Relaxed structures from a DFT study of these cases:
- a 2-atom Pt cluster on Cu(111)
- a single Pt adatom on Cu(111)
- a 3-atom Pt cluster on Cu(111)
- a 4-atom Pt cluster on Cu(111)
- a 5-atom Pt cluster on Cu(111)
- a 6-atom Pt cluster on Cu(111)

They can include metastable forms and reference structures, such as a clean host or a free molecule. Learned potentials proposed many of the starting structures, and made any amorphous part.

A slab (Cu64Pt4, net moment 0.9 μB), relaxed in RPBE with the first 32 atoms held:
68
Lattice="10.3891 0 0 5.1946 8.9972 0 0 0 25.4805" pbc="T T F"
Cu 1.299 0.75 2.063
Cu 3.896 0.75 2.063
Cu 6.493 0.75 2.063
Cu 9.091 0.75 2.063
Cu 2.598 2.999 2.063
Cu 5.194 2.999 2.063
Cu 7.792 2.999 2.063
Cu 10.389 2.999 2.063
Cu 3.896 5.249 2.063
Cu 6.493 5.249 2.063
Cu 9.091 5.249 2.063
Cu 11.688 5.249 2.063
Cu 5.194 7.498 2.063
Cu 7.792 7.498 2.063
Cu 10.389 7.498 2.063
Cu 12.987 7.498 2.063
Cu 2.598 1.5 4.184
Cu 5.194 1.5 4.184
Cu 7.792 1.5 4.184
Cu 10.389 1.5 4.184
Cu 3.896 3.749 4.184
Cu 6.493 3.749 4.184
Cu 9.091 3.749 4.184
Cu 11.688 3.749 4.184
Cu 5.194 5.998 4.184
Cu 7.792 5.998 4.184
Cu 10.389 5.998 4.184
Cu 12.987 5.998 4.184
Cu 6.493 8.248 4.184
Cu 9.091 8.248 4.184
Cu 11.688 8.248 4.184
Cu 14.286 8.248 4.184
Cu 5.196 0.001 6.25
Cu 1.305 2.245 6.262
Cu 9.085 2.246 6.266
Cu 3.903 2.25 6.266
Cu 6.489 2.252 6.269
Cu 2.598 4.499 6.289
Cu 5.193 4.511 6.322
Cu 7.789 4.499 6.288
Cu 10.388 4.506 6.261
Cu 3.905 6.74 6.322
Cu 6.483 6.742 6.32
Cu 9.086 6.753 6.266
Cu 11.692 6.754 6.265
Cu 5.194 8.995 6.288
Cu 7.794 8.991 6.267
Cu 12.987 8.992 6.269
Cu 3.922 0.733 8.345
Cu 6.47 0.736 8.346
Cu 10.396 3.004 8.294
Cu 10.388 7.529 8.344
Cu 1.36 0.699 8.362
Cu 9.032 0.703 8.371
Cu 2.671 2.961 8.359
Cu 5.195 2.989 8.392
Cu 7.723 2.971 8.371
Cu 9.078 5.328 8.36
Cu 11.692 5.331 8.358
Cu 7.799 7.502 8.39
Cu 12.978 7.503 8.391
Cu 3.866 5.231 8.489
Cu 6.511 5.236 8.477
Cu 5.193 7.517 8.476
Pt 10.403 1.398 10.338
Pt 9.006 3.815 10.338
Pt 11.814 3.824 10.333
Pt 10.416 3.018 12.362

A slab (Cu64Pt4), relaxed in PBEsol with the first 32 atoms held:
68
Lattice="10.08 0 0 5.04 8.7295 0 0 0 24.7222" pbc="T T F"
Cu 1.26 0.728 2.002
Cu 3.78 0.728 2.002
Cu 6.3 0.728 2.002
Cu 8.82 0.728 2.002
Cu 2.52 2.91 2.002
Cu 5.04 2.91 2.002
Cu 7.56 2.91 2.002
Cu 10.08 2.91 2.002
Cu 3.78 5.093 2.002
Cu 6.3 5.093 2.002
Cu 8.82 5.093 2.002
Cu 11.34 5.093 2.002
Cu 5.04 7.275 2.002
Cu 7.56 7.275 2.002
Cu 10.08 7.275 2.002
Cu 12.6 7.275 2.002
Cu 2.52 1.455 4.06
Cu 5.04 1.455 4.06
Cu 7.56 1.455 4.06
Cu 10.08 1.455 4.06
Cu 3.78 3.637 4.06
Cu 6.3 3.637 4.06
Cu 8.82 3.637 4.06
Cu 11.34 3.637 4.06
Cu 5.04 5.819 4.06
Cu 7.56 5.819 4.06
Cu 10.08 5.819 4.06
Cu 12.6 5.819 4.06
Cu 6.3 8.002 4.06
Cu 8.82 8.002 4.06
Cu 11.34 8.002 4.06
Cu 13.861 8.002 4.06
Cu 5.042 0.001 6.071
Cu 1.267 2.177 6.078
Cu 3.79 2.183 6.084
Cu 6.293 2.184 6.087
Cu 8.813 2.178 6.082
Cu 2.522 4.366 6.108
Cu 5.038 4.377 6.142
Cu 7.556 4.366 6.107
Cu 10.079 4.374 6.077
Cu 3.789 6.54 6.142
Cu 6.29 6.541 6.139
Cu 8.815 6.555 6.084
Cu 11.345 6.556 6.083
Cu 5.039 8.725 6.107
Cu 7.564 8.722 6.084
Cu 12.599 8.723 6.087
Cu 10.086 2.914 8.045
Cu 1.323 0.678 8.113
Cu 3.805 0.712 8.106
Cu 6.278 0.714 8.107
Cu 8.76 0.683 8.122
Cu 2.592 2.87 8.111
Cu 7.491 2.879 8.122
Cu 8.81 5.173 8.112
Cu 11.342 5.176 8.11
Cu 10.079 7.305 8.106
Cu 5.041 2.901 8.153
Cu 3.75 5.075 8.248
Cu 6.318 5.08 8.237
Cu 5.038 7.295 8.236
Cu 7.566 7.278 8.151
Cu 12.593 7.279 8.153
Pt 10.094 1.344 10.047
Pt 8.728 3.709 10.047
Pt 11.472 3.715 10.043
Pt 10.105 2.928 12.036

A slab (Cu64Pt5, net moment 1.1 μB), relaxed in r2SCAN+rVV10 with the first 32 atoms held:
69
Lattice="10.0709 0 0 5.0354 8.7217 0 0 0 24.7" pbc="T T F"
Cu 1.259 0.727 2
Cu 3.777 0.727 2
Cu 6.294 0.727 2
Cu 8.812 0.727 2
Cu 2.518 2.907 2
Cu 5.035 2.907 2
Cu 7.553 2.907 2
Cu 10.071 2.907 2
Cu 3.777 5.088 2
Cu 6.294 5.088 2
Cu 8.812 5.088 2
Cu 11.33 5.088 2
Cu 5.035 7.268 2
Cu 7.553 7.268 2
Cu 10.071 7.268 2
Cu 12.589 7.268 2
Cu 2.518 1.454 4.056
Cu 5.035 1.454 4.056
Cu 7.553 1.454 4.056
Cu 10.071 1.454 4.056
Cu 3.777 3.634 4.056
Cu 6.294 3.634 4.056
Cu 8.812 3.634 4.056
Cu 11.33 3.634 4.056
Cu 5.035 5.814 4.056
Cu 7.553 5.814 4.056
Cu 10.071 5.814 4.056
Cu 12.589 5.814 4.056
Cu 6.294 7.995 4.056
Cu 8.812 7.995 4.056
Cu 11.33 7.995 4.056
Cu 13.848 7.995 4.056
Cu 8.805 6.546 6.036
Cu 2.519 0.012 6.081
Cu 5.042 0.027 6.073
Cu 10.069 0.003 6.11
Cu 1.257 2.173 6.114
Cu 3.78 2.185 6.101
Cu 8.813 2.187 6.141
Cu 7.534 4.344 6.075
Cu 2.518 4.362 6.096
Cu 5.034 4.359 6.102
Cu 10.091 4.351 6.063
Cu 3.781 6.549 6.114
Cu 6.284 6.536 6.08
Cu 11.348 6.529 6.063
Cu 12.585 8.719 6.141
Cu 6.313 2.172 6.151
Cu 8.817 5.057 7.971
Cu 7.548 7.27 8.044
Cu 10.099 7.284 7.971
Cu 3.783 0.79 8.15
Cu 2.528 2.916 8.139
Cu 3.773 5.076 8.139
Cu 11.366 5.067 8.147
Cu 1.26 0.749 8.161
Cu 8.813 0.727 8.195
Cu 5.042 2.905 8.158
Cu 10.091 2.872 8.193
Cu 6.242 5.054 8.152
Cu 5.012 7.258 8.154
Cu 12.626 7.268 8.196
Cu 6.29 0.713 8.257
Cu 7.565 2.921 8.259
Pt 9.872 4.422 10.133
Pt 7.66 5.708 10.094
Pt 11.168 6.684 10.133
Pt 8.947 7.955 10.094
Pt 6.316 7.97 10.171

A slab (Cu64Pt5, net moment 1.1 μB), relaxed in r2SCAN+rVV10 with the first 32 atoms held:
69
Lattice="10.0709 0 0 5.0354 8.7217 0 0 0 24.7" pbc="T T F"
Cu 1.259 0.727 2
Cu 3.777 0.727 2
Cu 6.294 0.727 2
Cu 8.812 0.727 2
Cu 2.518 2.907 2
Cu 5.035 2.907 2
Cu 7.553 2.907 2
Cu 10.071 2.907 2
Cu 3.777 5.088 2
Cu 6.294 5.088 2
Cu 8.812 5.088 2
Cu 11.33 5.088 2
Cu 5.035 7.268 2
Cu 7.553 7.268 2
Cu 10.071 7.268 2
Cu 12.589 7.268 2
Cu 2.518 1.454 4.056
Cu 5.035 1.454 4.056
Cu 7.553 1.454 4.056
Cu 10.071 1.454 4.056
Cu 3.777 3.634 4.056
Cu 6.294 3.634 4.056
Cu 8.812 3.634 4.056
Cu 11.33 3.634 4.056
Cu 5.035 5.814 4.056
Cu 7.553 5.814 4.056
Cu 10.071 5.814 4.056
Cu 12.589 5.814 4.056
Cu 6.294 7.995 4.056
Cu 8.812 7.995 4.056
Cu 11.33 7.995 4.056
Cu 13.848 7.995 4.056
Cu 3.768 2.187 6.041
Cu 1.264 2.175 6.106
Cu 6.311 2.176 6.057
Cu 8.816 2.176 6.106
Cu 2.526 4.36 6.107
Cu 5.039 4.392 6.071
Cu 7.543 4.36 6.124
Cu 10.068 4.364 6.108
Cu 3.78 6.543 6.117
Cu 11.338 6.54 6.106
Cu 8.807 6.551 6.122
Cu 5.037 8.72 6.115
Cu 7.53 8.705 6.071
Cu 10.085 8.71 6.055
Cu 12.604 8.713 6.071
Cu 6.303 6.538 6.164
Cu 3.773 0.699 7.968
Cu 6.314 0.716 8.045
Cu 5.056 2.93 7.97
Cu 2.493 2.92 8.144
Cu 10.081 2.911 8.143
Cu 11.332 5.077 8.144
Cu 1.223 0.708 8.179
Cu 8.837 0.726 8.156
Cu 7.608 2.931 8.168
Cu 3.774 5.13 8.181
Cu 8.805 5.091 8.151
Cu 10.077 7.207 8.162
Cu 12.598 7.249 8.162
Cu 5.038 7.267 8.203
Cu 6.286 5.077 8.257
Cu 7.56 7.284 8.26
Pt 4.899 0.04 10.109
Pt 2.67 1.3 10.112
Pt 6.178 2.279 10.11
Pt 3.972 3.576 10.115
Pt 7.529 0.024 10.184

A slab (Cu64Pt5), relaxed in r2SCAN+rVV10 with the first 32 atoms held:
69
Lattice="10.0709 0 0 5.0354 8.7217 0 0 0 24.7" pbc="T T F"
Cu 1.259 0.727 2
Cu 3.777 0.727 2
Cu 6.294 0.727 2
Cu 8.812 0.727 2
Cu 2.518 2.907 2
Cu 5.035 2.907 2
Cu 7.553 2.907 2
Cu 10.071 2.907 2
Cu 3.777 5.088 2
Cu 6.294 5.088 2
Cu 8.812 5.088 2
Cu 11.33 5.088 2
Cu 5.035 7.268 2
Cu 7.553 7.268 2
Cu 10.071 7.268 2
Cu 12.589 7.268 2
Cu 2.518 1.454 4.056
Cu 5.035 1.454 4.056
Cu 7.553 1.454 4.056
Cu 10.071 1.454 4.056
Cu 3.777 3.634 4.056
Cu 6.294 3.634 4.056
Cu 8.812 3.634 4.056
Cu 11.33 3.634 4.056
Cu 5.035 5.814 4.056
Cu 7.553 5.814 4.056
Cu 10.071 5.814 4.056
Cu 12.589 5.814 4.056
Cu 6.294 7.995 4.056
Cu 8.812 7.995 4.056
Cu 11.33 7.995 4.056
Cu 13.848 7.995 4.056
Cu 11.324 6.546 6.041
Cu 2.517 0.002 6.13
Cu 5.039 0.006 6.094
Cu 7.557 0.031 6.07
Cu 10.06 0.004 6.121
Cu 3.782 2.169 6.099
Cu 6.293 2.194 6.093
Cu 11.322 2.19 6.121
Cu 2.537 4.348 6.064
Cu 10.047 4.344 6.07
Cu 5.048 4.355 6.089
Cu 7.541 4.357 6.093
Cu 3.798 6.532 6.065
Cu 6.308 6.544 6.099
Cu 8.81 6.537 6.094
Cu 8.831 2.171 6.16
Cu 11.333 5.054 7.967
Cu 12.62 7.287 7.968
Cu 6.29 0.8 8.135
Cu 3.826 5.058 8.115
Cu 8.746 5.056 8.133
Cu 10.038 7.288 8.105
Cu 1.258 0.728 8.155
Cu 3.8 0.715 8.175
Cu 2.548 2.831 8.154
Cu 5.036 2.911 8.162
Cu 7.557 2.906 8.154
Cu 6.291 5.086 8.162
Cu 5.116 7.281 8.156
Cu 7.575 7.255 8.174
Cu 8.805 0.704 8.277
Cu 10.089 2.929 8.279
Pt 12.439 4.358 10.074
Pt 10.138 5.684 10.052
Pt 13.771 6.666 10.074
Pt 11.474 8 10.054
Pt 11.942 6.185 11.889

A slab (Cu64Pt5, net moment 0.5 μB), relaxed in RPBE with the first 32 atoms held:
69
Lattice="10.3891 0 0 5.1946 8.9972 0 0 0 25.4805" pbc="T T F"
Cu 1.299 0.75 2.063
Cu 3.896 0.75 2.063
Cu 6.493 0.75 2.063
Cu 9.091 0.75 2.063
Cu 2.598 2.999 2.063
Cu 5.194 2.999 2.063
Cu 7.792 2.999 2.063
Cu 10.389 2.999 2.063
Cu 3.896 5.249 2.063
Cu 6.493 5.249 2.063
Cu 9.091 5.249 2.063
Cu 11.688 5.249 2.063
Cu 5.194 7.498 2.063
Cu 7.792 7.498 2.063
Cu 10.389 7.498 2.063
Cu 12.987 7.498 2.063
Cu 2.598 1.5 4.184
Cu 5.194 1.5 4.184
Cu 7.792 1.5 4.184
Cu 10.389 1.5 4.184
Cu 3.896 3.749 4.184
Cu 6.493 3.749 4.184
Cu 9.091 3.749 4.184
Cu 11.688 3.749 4.184
Cu 5.194 5.998 4.184
Cu 7.792 5.998 4.184
Cu 10.389 5.998 4.184
Cu 12.987 5.998 4.184
Cu 6.493 8.248 4.184
Cu 9.091 8.248 4.184
Cu 11.688 8.248 4.184
Cu 14.286 8.248 4.184
Cu 9.083 6.752 6.222
Cu 2.597 0.012 6.27
Cu 5.2 0.026 6.259
Cu 10.387 0.002 6.3
Cu 1.293 2.239 6.307
Cu 6.512 2.239 6.336
Cu 3.898 2.251 6.288
Cu 9.092 2.257 6.329
Cu 5.195 4.498 6.288
Cu 7.772 4.482 6.261
Cu 10.41 4.489 6.251
Cu 12.983 4.5 6.283
Cu 6.482 6.743 6.269
Cu 11.706 6.735 6.251
Cu 3.901 6.758 6.307
Cu 12.982 8.992 6.329
Cu 9.093 5.216 8.214
Cu 10.418 7.515 8.214
Cu 7.788 7.499 8.289
Cu 1.297 0.77 8.423
Cu 3.903 0.811 8.407
Cu 9.09 0.75 8.437
Cu 2.608 3.006 8.38
Cu 5.201 2.996 8.398
Cu 3.894 5.235 8.38
Cu 6.443 5.214 8.409
Cu 11.724 5.227 8.406
Cu 5.173 7.49 8.418
Cu 6.49 0.738 8.503
Cu 7.802 3.011 8.505
Cu 10.409 2.969 8.456
Cu 13.02 7.496 8.458
Pt 10.164 4.592 10.422
Pt 7.919 5.9 10.378
Pt 11.488 6.894 10.422
Pt 9.232 8.186 10.378
Pt 6.559 8.198 10.472

A slab (Cu64Pt5), relaxed in PBEsol with the first 32 atoms held:
69
Lattice="10.08 0 0 5.04 8.7295 0 0 0 24.7222" pbc="T T F"
Cu 1.26 0.728 2.002
Cu 3.78 0.728 2.002
Cu 6.3 0.728 2.002
Cu 8.82 0.728 2.002
Cu 2.52 2.91 2.002
Cu 5.04 2.91 2.002
Cu 7.56 2.91 2.002
Cu 10.08 2.91 2.002
Cu 3.78 5.093 2.002
Cu 6.3 5.093 2.002
Cu 8.82 5.093 2.002
Cu 11.34 5.093 2.002
Cu 5.04 7.275 2.002
Cu 7.56 7.275 2.002
Cu 10.08 7.275 2.002
Cu 12.6 7.275 2.002
Cu 2.52 1.455 4.06
Cu 5.04 1.455 4.06
Cu 7.56 1.455 4.06
Cu 10.08 1.455 4.06
Cu 3.78 3.637 4.06
Cu 6.3 3.637 4.06
Cu 8.82 3.637 4.06
Cu 11.34 3.637 4.06
Cu 5.04 5.819 4.06
Cu 7.56 5.819 4.06
Cu 10.08 5.819 4.06
Cu 12.6 5.819 4.06
Cu 6.3 8.002 4.06
Cu 8.82 8.002 4.06
Cu 11.34 8.002 4.06
Cu 13.861 8.002 4.06
Cu 8.813 6.552 6.04
Cu 2.521 0.013 6.086
Cu 5.046 0.027 6.078
Cu 10.077 0.003 6.116
Cu 1.257 2.174 6.12
Cu 3.782 2.187 6.107
Cu 8.821 2.188 6.146
Cu 7.54 4.348 6.08
Cu 2.52 4.365 6.101
Cu 5.038 4.363 6.107
Cu 10.1 4.354 6.068
Cu 6.289 6.541 6.085
Cu 11.359 6.535 6.069
Cu 3.784 6.555 6.119
Cu 12.596 8.727 6.147
Cu 6.318 2.173 6.156
Cu 8.824 5.062 7.976
Cu 7.556 7.276 8.047
Cu 10.107 7.29 7.975
Cu 2.53 2.918 8.145
Cu 3.776 5.08 8.145
Cu 1.261 0.75 8.169
Cu 8.821 0.727 8.202
Cu 3.786 0.79 8.157
Cu 5.047 2.907 8.163
Cu 10.1 2.876 8.202
Cu 6.248 5.059 8.159
Cu 11.376 5.071 8.154
Cu 5.017 7.264 8.163
Cu 12.636 7.275 8.204
Cu 6.295 0.713 8.264
Cu 7.572 2.924 8.266
Pt 9.874 4.437 10.133
Pt 7.67 5.716 10.096
Pt 11.167 6.689 10.133
Pt 8.956 7.959 10.096
Pt 6.337 7.969 10.169

A slab (Cu64Pt5), relaxed in RPBE with the first 32 atoms held:
69
Lattice="10.3891 0 0 5.1946 8.9972 0 0 0 25.4805" pbc="T T F"
Cu 1.299 0.75 2.063
Cu 3.896 0.75 2.063
Cu 6.493 0.75 2.063
Cu 9.091 0.75 2.063
Cu 2.598 2.999 2.063
Cu 5.194 2.999 2.063
Cu 7.792 2.999 2.063
Cu 10.389 2.999 2.063
Cu 3.896 5.249 2.063
Cu 6.493 5.249 2.063
Cu 9.091 5.249 2.063
Cu 11.688 5.249 2.063
Cu 5.194 7.498 2.063
Cu 7.792 7.498 2.063
Cu 10.389 7.498 2.063
Cu 12.987 7.498 2.063
Cu 2.598 1.5 4.184
Cu 5.194 1.5 4.184
Cu 7.792 1.5 4.184
Cu 10.389 1.5 4.184
Cu 3.896 3.749 4.184
Cu 6.493 3.749 4.184
Cu 9.091 3.749 4.184
Cu 11.688 3.749 4.184
Cu 5.194 5.998 4.184
Cu 7.792 5.998 4.184
Cu 10.389 5.998 4.184
Cu 12.987 5.998 4.184
Cu 6.493 8.248 4.184
Cu 9.091 8.248 4.184
Cu 11.688 8.248 4.184
Cu 14.286 8.248 4.184
Cu 11.682 6.751 6.234
Cu 2.596 0.001 6.31
Cu 5.2 0.002 6.286
Cu 7.794 0.028 6.258
Cu 3.897 2.239 6.287
Cu 9.111 2.238 6.343
Cu 6.491 2.257 6.284
Cu 11.683 2.261 6.31
Cu 2.617 4.487 6.256
Cu 5.204 4.493 6.277
Cu 7.784 4.496 6.284
Cu 10.366 4.483 6.258
Cu 3.915 6.737 6.256
Cu 9.091 6.743 6.286
Cu 6.502 6.753 6.287
Cu 15.571 8.996 6.311
Cu 11.688 5.208 8.217
Cu 13.021 7.519 8.217
Cu 1.299 0.75 8.393
Cu 3.914 0.741 8.41
Cu 6.487 0.813 8.408
Cu 2.628 2.932 8.426
Cu 5.199 2.999 8.4
Cu 7.796 2.997 8.393
Cu 3.95 5.216 8.381
Cu 6.495 5.245 8.4
Cu 9.032 5.222 8.406
Cu 5.267 7.505 8.428
Cu 7.807 7.487 8.41
Cu 10.351 7.519 8.372
Cu 9.084 0.729 8.521
Cu 10.406 3.017 8.523
Pt 12.825 4.527 10.378
Pt 10.492 5.869 10.356
Pt 14.177 6.869 10.378
Pt 11.849 8.219 10.357
Pt 12.322 6.379 12.232

A slab (Cu64Pt5), relaxed in PBEsol with the first 32 atoms held:
69
Lattice="10.08 0 0 5.04 8.7295 0 0 0 24.7222" pbc="T T F"
Cu 1.26 0.728 2.002
Cu 3.78 0.728 2.002
Cu 6.3 0.728 2.002
Cu 8.82 0.728 2.002
Cu 2.52 2.91 2.002
Cu 5.04 2.91 2.002
Cu 7.56 2.91 2.002
Cu 10.08 2.91 2.002
Cu 3.78 5.093 2.002
Cu 6.3 5.093 2.002
Cu 8.82 5.093 2.002
Cu 11.34 5.093 2.002
Cu 5.04 7.275 2.002
Cu 7.56 7.275 2.002
Cu 10.08 7.275 2.002
Cu 12.6 7.275 2.002
Cu 2.52 1.455 4.06
Cu 5.04 1.455 4.06
Cu 7.56 1.455 4.06
Cu 10.08 1.455 4.06
Cu 3.78 3.637 4.06
Cu 6.3 3.637 4.06
Cu 8.82 3.637 4.06
Cu 11.34 3.637 4.06
Cu 5.04 5.819 4.06
Cu 7.56 5.819 4.06
Cu 10.08 5.819 4.06
Cu 12.6 5.819 4.06
Cu 6.3 8.002 4.06
Cu 8.82 8.002 4.06
Cu 11.34 8.002 4.06
Cu 13.861 8.002 4.06
Cu 11.333 6.552 6.046
Cu 2.518 0.002 6.134
Cu 5.043 0.006 6.1
Cu 7.563 0.031 6.075
Cu 10.068 0.003 6.127
Cu 3.784 2.171 6.105
Cu 6.299 2.195 6.1
Cu 11.332 2.192 6.127
Cu 10.055 4.348 6.076
Cu 2.539 4.351 6.07
Cu 5.052 4.358 6.095
Cu 7.548 4.361 6.1
Cu 3.801 6.538 6.071
Cu 8.817 6.543 6.1
Cu 6.312 6.551 6.105
Cu 8.839 2.172 6.165
Cu 11.342 5.06 7.972
Cu 12.63 7.292 7.972
Cu 6.295 0.798 8.147
Cu 3.829 5.063 8.123
Cu 8.755 5.062 8.145
Cu 10.046 7.294 8.112
Cu 1.258 0.728 8.159
Cu 3.802 0.716 8.18
Cu 2.549 2.836 8.166
Cu 5.04 2.913 8.167
Cu 7.564 2.908 8.159
Cu 6.296 5.091 8.167
Cu 5.117 7.286 8.167
Cu 7.58 7.262 8.179
Cu 8.811 0.703 8.282
Cu 10.099 2.933 8.285
Pt 12.446 4.374 10.082
Pt 10.158 5.692 10.06
Pt 13.772 6.67 10.082
Pt 11.487 7.995 10.061
Pt 11.952 6.19 11.892

A slab (Cu64Pt6, net moment 0.7 μB), relaxed in r2SCAN+rVV10 with the first 32 atoms held:
70
Lattice="10.0709 0 0 5.0354 8.7217 0 0 0 24.7" pbc="T T F"
Cu 1.259 0.727 2
Cu 3.777 0.727 2
Cu 6.294 0.727 2
Cu 8.812 0.727 2
Cu 2.518 2.907 2
Cu 5.035 2.907 2
Cu 7.553 2.907 2
Cu 10.071 2.907 2
Cu 3.777 5.088 2
Cu 6.294 5.088 2
Cu 8.812 5.088 2
Cu 11.33 5.088 2
Cu 5.035 7.268 2
Cu 7.553 7.268 2
Cu 10.071 7.268 2
Cu 12.589 7.268 2
Cu 2.518 1.454 4.056
Cu 5.035 1.454 4.056
Cu 7.553 1.454 4.056
Cu 10.071 1.454 4.056
Cu 3.777 3.634 4.056
Cu 6.294 3.634 4.056
Cu 8.812 3.634 4.056
Cu 11.33 3.634 4.056
Cu 5.035 5.814 4.056
Cu 7.553 5.814 4.056
Cu 10.071 5.814 4.056
Cu 12.589 5.814 4.056
Cu 6.294 7.995 4.056
Cu 8.812 7.995 4.056
Cu 11.33 7.995 4.056
Cu 13.848 7.995 4.056
Cu 2.518 0 6.088
Cu 5.038 0 6.088
Cu 7.562 0 6.086
Cu 10.066 0 6.087
Cu 3.778 2.183 6.088
Cu 6.299 2.183 6.096
Cu 8.813 2.177 6.141
Cu 11.329 2.184 6.097
Cu 5.04 4.369 6.087
Cu 7.551 4.364 6.141
Cu 10.077 4.364 6.139
Cu 12.588 4.369 6.087
Cu 3.779 6.543 6.086
Cu 6.292 6.537 6.087
Cu 8.814 6.539 6.097
Cu 11.336 6.537 6.087
Cu 1.187 0.746 8.101
Cu 3.78 0.729 8.095
Cu 6.372 0.744 8.098
Cu 2.468 2.966 8.101
Cu 5.09 2.966 8.098
Cu 3.779 5.129 8.131
Cu 7.534 7.196 8.1
Cu 10.097 7.196 8.1
Cu 5.005 7.251 8.131
Cu 12.626 7.25 8.13
Cu 8.815 0.714 8.197
Cu 7.566 2.915 8.198
Cu 10.062 2.916 8.195
Cu 6.285 5.097 8.197
Cu 8.815 5.076 8.195
Cu 11.345 5.096 8.197
Pt 3.782 3.712 10.148
Pt 6.233 7.959 10.148
Pt 11.4 7.96 10.148
Pt 2.406 1.524 10.157
Pt 5.16 1.526 10.154
Pt 8.817 7.863 10.157

A slab (Cu64Pt6), relaxed in r2SCAN+rVV10 with the first 32 atoms held:
70
Lattice="10.0709 0 0 5.0354 8.7217 0 0 0 24.7" pbc="T T F"
Cu 1.259 0.727 2
Cu 3.777 0.727 2
Cu 6.294 0.727 2
Cu 8.812 0.727 2
Cu 2.518 2.907 2
Cu 5.035 2.907 2
Cu 7.553 2.907 2
Cu 10.071 2.907 2
Cu 3.777 5.088 2
Cu 6.294 5.088 2
Cu 8.812 5.088 2
Cu 11.33 5.088 2
Cu 5.035 7.268 2
Cu 7.553 7.268 2
Cu 10.071 7.268 2
Cu 12.589 7.268 2
Cu 2.518 1.454 4.056
Cu 5.035 1.454 4.056
Cu 7.553 1.454 4.056
Cu 10.071 1.454 4.056
Cu 3.777 3.634 4.056
Cu 6.294 3.634 4.056
Cu 8.812 3.634 4.056
Cu 11.33 3.634 4.056
Cu 5.035 5.814 4.056
Cu 7.553 5.814 4.056
Cu 10.071 5.814 4.056
Cu 12.589 5.814 4.056
Cu 6.294 7.995 4.056
Cu 8.812 7.995 4.056
Cu 11.33 7.995 4.056
Cu 13.848 7.995 4.056
Cu 1.239 2.129 6.021
Cu 12.574 4.36 6.033
Cu 5.025 0.042 6.086
Cu 3.819 2.165 6.073
Cu 6.332 2.189 6.113
Cu 8.779 2.153 6.099
Cu 5.067 4.35 6.067
Cu 10.06 4.354 6.093
Cu 8.772 6.545 6.098
Cu 11.287 6.543 6.101
Cu 13.809 6.545 6.124
Cu 12.565 8.712 6.129
Cu 15.072 8.688 6.127
Cu 2.54 0.004 6.165
Cu 7.561 4.364 6.164
Cu 6.252 6.548 6.189
Cu 2.491 2.851 7.91
Cu 10.088 2.794 7.999
Cu 3.847 4.997 8.014
Cu 1.177 0.551 8.141
Cu 5.144 2.878 8.131
Cu 11.401 5.015 8.1
Cu 9.922 7.467 8.069
Cu 8.764 0.703 8.243
Cu 6.264 0.774 8.177
Cu 8.83 5.196 8.19
Cu 7.498 7.259 8.225
Cu 12.423 7.336 8.194
Cu 7.623 2.942 8.323
Cu 6.307 5.07 8.253
Cu 4.885 7.194 8.362
Cu 3.679 0.841 8.496
Pt 1.407 2.087 10.005
Pt 3.67 3.401 10.003
Pt 10.501 6.189 10.022
Pt 9.362 3.745 10.12
Pt 13.216 6.038 10.102
Pt 11.672 4.297 11.381

A slab (Cu64Pt6), relaxed in r2SCAN+rVV10 with the first 32 atoms held:
70
Lattice="10.0709 0 0 5.0354 8.7217 0 0 0 24.7" pbc="T T F"
Cu 1.259 0.727 2
Cu 3.777 0.727 2
Cu 6.294 0.727 2
Cu 8.812 0.727 2
Cu 2.518 2.907 2
Cu 5.035 2.907 2
Cu 7.553 2.907 2
Cu 10.071 2.907 2
Cu 3.777 5.088 2
Cu 6.294 5.088 2
Cu 8.812 5.088 2
Cu 11.33 5.088 2
Cu 5.035 7.268 2
Cu 7.553 7.268 2
Cu 10.071 7.268 2
Cu 12.589 7.268 2
Cu 2.518 1.454 4.056
Cu 5.035 1.454 4.056
Cu 7.553 1.454 4.056
Cu 10.071 1.454 4.056
Cu 3.777 3.634 4.056
Cu 6.294 3.634 4.056
Cu 8.812 3.634 4.056
Cu 11.33 3.634 4.056
Cu 5.035 5.814 4.056
Cu 7.553 5.814 4.056
Cu 10.071 5.814 4.056
Cu 12.589 5.814 4.056
Cu 6.294 7.995 4.056
Cu 8.812 7.995 4.056
Cu 11.33 7.995 4.056
Cu 13.848 7.995 4.056
Cu 3.822 6.567 6.013
Cu 5.036 0.009 6.105
Cu 7.552 0.038 6.079
Cu 10.07 0.039 6.126
Cu 1.262 2.181 6.11
Cu 3.784 2.176 6.106
Cu 6.281 2.173 6.116
Cu 8.791 2.17 6.11
Cu 5.067 4.341 6.08
Cu 7.533 4.347 6.11
Cu 10.059 4.354 6.089
Cu 12.576 4.365 6.068
Cu 6.327 6.521 6.126
Cu 8.814 6.543 6.11
Cu 11.327 6.528 6.068
Cu 7.542 8.715 6.191
Cu 3.817 5.15 7.939
Cu 12.662 7.272 7.939
Cu 9.969 2.848 8.11
Cu 2.565 2.887 8.108
Cu 8.709 5.029 8.11
Cu 11.32 5.082 8.132
Cu 10.076 7.318 8.107
Cu 5.216 7.372 8.094
Cu 3.809 0.745 8.216
Cu 6.304 0.757 8.21
Cu 5.067 2.9 8.21
Cu 7.52 2.888 8.167
Cu 1.28 0.811 8.283
Cu 7.636 7.244 8.282
Cu 8.794 0.673 8.356
Cu 6.238 5.099 8.357
Pt 3.909 6.618 9.971
Pt 11.241 3.447 10.088
Pt 3.788 3.97 10.073
Pt 9.865 5.829 10.088
Pt 11.625 7.835 10.073
Pt 12.104 5.534 11.4
